Relaxed crystal structures

Ca4AsBr5 (C2/m), relaxed in r2SCAN:
{"group": "C2/m", "cell": {"a": 18.326, "b": 4.249, "c": 8.347, "beta": 104.86}, "sites": [["Ca", "4i", 0.1624, 0, 0.1027], ["Ca", "4i", 0.4981, 0, 0.7619], ["As", "2a", 0, 0, 0], ["Br", "2c", 0, 0, 0.5], ["Br", "4i", 0.3304, 0, 0.1455], ["Br", "4i", 0.3323, 0, 0.6613]]}

Ca4AsBr5 (Cmmm), relaxed in r2SCAN:
{"group": "Cmmm", "cell": {"a": 5.934, "b": 17.833, "c": 5.841}, "sites": [["As", "2a", 0, 0, 0], ["Ca", "2b", 0.5, 0, 0], ["Ca", "2d", 0, 0, 0.5], ["Ca", "4i", 0, 0.1606, 0], ["Br", "2c", 0.5, 0, 0.5], ["Br", "4i", 0, 0.329, 0], ["Br", "4j", 0, 0.1643, 0.5]]}
